Relaxed structures from a DFT study of the aqueous cleavage of the Si-N bond of Si(NH2)2(OH)-NH2 (a cluster model of silicon nitride) by acid hydrolysis with H3O⁺; 3 further explicit waters

They can include metastable forms and fragments. Learned potentials proposed many of the starting structures.

The reactants' complex (16 H, 3 N, 5 O and 1 Si atoms, charge +1, singlet), relaxed in B3LYP-D4 in a continuum of water:
25
pbc="F F F"
N 2.048 2.818 0.119
Si 1.058 1.46 0.115
N 0.566 1.05 -1.444
O 1.742 0.37 1.112
N -0.573 1.785 0.936
O -1.789 -0.977 -1.631
O -1.859 -0.736 1.105
O 0.541 -2.03 1.192
O 0.321 -2.728 -1.407
H 2.674 3.038 0.89
H 1.888 3.613 -0.494
H -0.243 0.453 -1.621
H 1.25 0.985 -2.195
H 1.346 -0.54 1.188
H -0.451 2.157 1.886
H -1.145 2.469 0.424
H -2.001 -0.91 -0.67
H -2.607 -1.26 -2.065
H -0.438 -2.124 -1.6
H -2.556 -0.981 1.732
H -1.082 -1.313 1.305
H 0.856 -2.747 1.762
H -1.147 0.913 1.033
H 0.542 -2.382 0.26
H 1.058 -2.381 -1.932

The products' complex (16 H, 3 N, 5 O and 1 Si atoms, charge +1, singlet), relaxed in B3LYP-D4 in a continuum of water:
25
pbc="F F F"
N 1.2 1.28 -1.718
Si 0.955 0.051 -0.209
N 0.775 -1.191 1.299
O 0.27 -1.006 -1.279
N -0.698 3.563 -0.274
O 2.618 0.081 -0.064
O -2.085 -1.985 1.646
O 0.035 1.119 0.633
O -0.966 -3.316 -0.5
H 1.783 0.853 -2.445
H 1.661 2.155 -1.451
H -0.215 -1.411 1.495
H 1.155 -0.791 2.162
H -0.141 -1.853 -0.979
H -1.257 3.538 -1.131
H 0.086 4.194 -0.457
H 1.251 -2.088 1.156
H 3.036 -0.436 0.639
H -1.607 -3.606 -1.168
H 0.315 1.532 -2.168
H -2.412 -2.447 2.434
H -2.761 -1.319 1.445
H -0.215 2.026 0.256
H -1.506 -2.961 0.242
H -1.277 4.018 0.436

An intermediate (16 H, 3 N, 5 O and 1 Si atoms, charge +1, singlet), relaxed in B3LYP-D4 in a continuum of water:
25
pbc="F F F"
N -0.24 -2.764 0.432
Si 0.571 -0.965 0.501
N 0.761 -0.988 -1.226
O -0.851 -0.456 1.169
N 1.377 0.809 0.581
O -1.371 0.498 -2.358
O 1.781 -1.478 1.529
O -1.529 2.16 1.531
O -0.456 2.632 -0.937
H -0.563 -3.068 1.357
H 0.385 -3.499 0.082
H -0.687 -0.105 -1.963
H 1.479 -0.4 -1.647
H -1.019 2.638 2.202
H 0.877 1.513 0.014
H 1.395 1.166 1.542
H 0.743 -1.881 -1.718
H 2.352 0.803 0.265
H -2.22 0.173 -2.021
H -1.19 2.491 0.664
H 1.809 -2.406 1.799
H -0.45 3.458 -1.442
H -1.031 0.5 1.345
H -1.069 -2.773 -0.172
H -0.856 1.944 -1.529

An intermediate (16 H, 3 N, 5 O and 1 Si atoms, charge +1, singlet), relaxed in B3LYP-D4 in a continuum of water:
25
pbc="F F F"
N -1.93 1.217 0.095
Si -0.6 0.25 0.563
N -0.601 -1.494 0.649
O 0.847 0.969 1.006
N -1.108 0.389 2.451
O 2.07 -2.333 0.776
O -0.079 0.119 -1.247
O 2.132 -1.185 -1.682
O -0.002 2.327 -2.675
H -2.635 1.558 0.741
H -2.203 1.355 -0.873
H -1.104 -1.933 1.419
H -0.849 -1.982 -0.212
H 1.494 1.105 0.3
H -2.04 0.013 2.653
H -1.107 1.363 2.773
H 2.088 -3.302 0.781
H 1.102 -2.087 0.821
H -0.45 -0.111 3.058
H -0.069 0.966 -1.79
H 0.785 -0.377 -1.447
H 2.89 -0.585 -1.766
H 2.258 -1.652 -0.814
H -0.275 3.099 -2.153
H -0.614 2.311 -3.429

An intermediate (16 H, 3 N, 5 O and 1 Si atoms, charge +1, singlet), relaxed in B3LYP-D4 in a continuum of water:
25
pbc="F F F"
N -1.403 -0.561 0.711
Si 0.01 -1.045 -0.217
N 0.155 -2.484 -1.14
O 1.381 -0.069 0.005
N 0.608 -2.131 1.412
O 1.899 2.393 -1.014
O -1.291 2.125 1.356
O -0.678 2.408 -1.122
O -0.542 -0.059 -1.58
H -2.242 -0.434 0.144
H -1.66 -1.114 1.527
H -0.142 -2.535 -2.11
H 0.469 -3.382 -0.787
H 2.014 -0.302 0.697
H -0.04 -2.9 1.611
H 0.659 -1.569 2.268
H 1.822 1.484 -0.622
H 2.318 2.939 -0.33
H -0.002 -0.144 -2.379
H -1.338 1.124 1.248
H -2.18 2.401 1.63
H -0.98 2.434 -0.141
H 1.532 -2.559 1.292
H 0.322 2.6 -1.099
H -0.691 1.379 -1.361
